Relaxed structures: InAs/In0.5625Al0.4375As on In0.8125Al0.1875As(001)

Each layer is strained to the substrate's lattice, and an alloy is one quasirandom cell.

Bulk In0.5625Al0.4375As, strained in its (001) plane (7 Al, 16 As and 9 In atoms), relaxed in r2SCAN+rVV10:
32
Lattice="8.4952 0 0 0 8.4952 0 0 0 11.5467" pbc="T T T"
Al 4.283 4.28 0.769
In 8.46 4.281 0.776
In 4.284 8.458 0.778
In 8.457 8.454 0.783
As 2.223 4.362 2.141
As 6.271 4.249 2.256
As 2.124 8.388 2.283
As 6.368 0 2.398
In 2.139 2.176 3.635
Al 6.354 2.173 3.644
Al 2.14 6.323 3.625
Al 6.354 6.324 3.635
As -0.001 6.257 4.936
As 8.385 2.23 5.049
As 4.247 6.27 4.964
As 4.358 2.221 5.078
Al 4.279 4.282 6.439
Al 8.463 4.28 6.432
In 4.282 8.459 6.443
In 8.456 8.457 6.438
As 2.124 4.25 7.708
As 6.371 4.363 7.823
As 2.13 0.004 7.911
As 6.359 8.392 8.027
In 2.147 2.186 9.355
In 6.352 2.184 9.357
In 2.146 6.315 9.352
Al 6.356 6.322 9.354
As 8.389 6.358 10.736
As 4.361 6.258 10.825
As 0.003 2.128 10.854
As 4.249 2.23 10.942

A superlattice of the two layers (11 Al, 48 As and 37 In atoms), relaxed in r2SCAN:
96
Lattice="8.4952 0 0 0 8.4952 0 0 0 35.8523" pbc="T T T"
In 8.481 8.475 0.741
In 4.261 4.271 0.795
In 8.481 4.27 0.778
In 4.261 8.475 0.788
As 2.118 4.25 2.313
As 6.376 4.266 2.345
As 2.111 8.493 2.296
As 6.384 8.477 2.329
In 2.12 2.12 3.853
In 6.376 2.12 3.86
In 2.119 6.376 3.86
In 6.376 6.376 3.895
As 0.002 2.122 5.409
As 4.246 2.121 5.403
As 0.01 6.374 5.424
As 4.238 6.375 5.417
In 0.004 0.004 6.963
In 4.245 0.003 6.961
In 0.003 4.245 6.96
In 4.245 4.244 6.957
As 2.124 0.001 8.51
As 6.372 0 8.505
As 2.124 4.246 8.509
As 6.373 4.247 8.505
In 2.122 2.123 10.054
In 6.375 2.123 10.054
In 2.122 6.372 10.055
In 6.375 6.372 10.055
As 0.002 2.116 11.607
As 4.247 2.123 11.592
As 0.001 6.378 11.611
As 4.248 6.372 11.598
In 4.246 0.003 13.14
In 0.004 4.244 13.147
In 4.246 4.244 13.137
In 0.003 0.003 13.174
As 2.145 0.004 14.716
As 6.352 0.012 14.702
As 2.129 4.242 14.692
As 6.368 4.235 14.679
In 2.152 6.36 16.246
In 6.346 6.361 16.213
In 2.151 2.134 16.263
In 6.346 2.134 16.258
As 8.479 6.386 17.725
As 8.494 2.105 17.766
As 4.268 6.277 17.824
As 4.25 2.216 17.865
In 8.472 4.262 19.248
Al 4.266 4.264 19.259
In 4.269 8.478 19.302
In 8.471 8.476 19.308
As 2.219 4.341 20.649
As 6.273 4.246 20.731
As 2.124 8.403 20.824
As 6.367 0.005 20.904
Al 6.354 2.178 22.148
Al 2.139 6.316 22.13
Al 6.355 6.321 22.13
In 2.138 2.179 22.173
As 8.491 6.253 23.443
As 4.25 6.266 23.468
As 4.366 2.223 23.597
As 8.376 2.232 23.568
Al 8.46 4.281 24.946
Al 4.281 4.283 24.952
In 4.284 8.455 24.958
In 8.452 8.454 24.955
As 2.124 4.252 26.219
As 6.37 4.366 26.337
As 2.13 0.005 26.43
As 6.358 8.391 26.551
In 2.146 2.193 27.875
In 6.353 2.19 27.877
In 2.145 6.311 27.871
Al 6.356 6.316 27.872
As 4.363 6.244 29.342
As 8.386 6.342 29.255
As 0.002 2.141 29.379
As 4.25 2.242 29.465
In 8.453 8.449 30.828
In 4.287 8.454 30.819
Al 4.285 4.283 30.86
In 8.456 4.284 30.874
As 2.227 4.372 32.242
As 2.125 8.377 32.307
As 6.265 4.253 32.373
As 6.366 8.492 32.437
In 2.142 2.144 33.676
Al 6.35 2.139 33.72
Al 2.144 6.357 33.707
Al 6.352 6.358 33.727
As 0.004 6.354 35.008
As 4.34 2.122 35.133
As 8.402 2.14 35.086
As 4.243 6.375 35.055
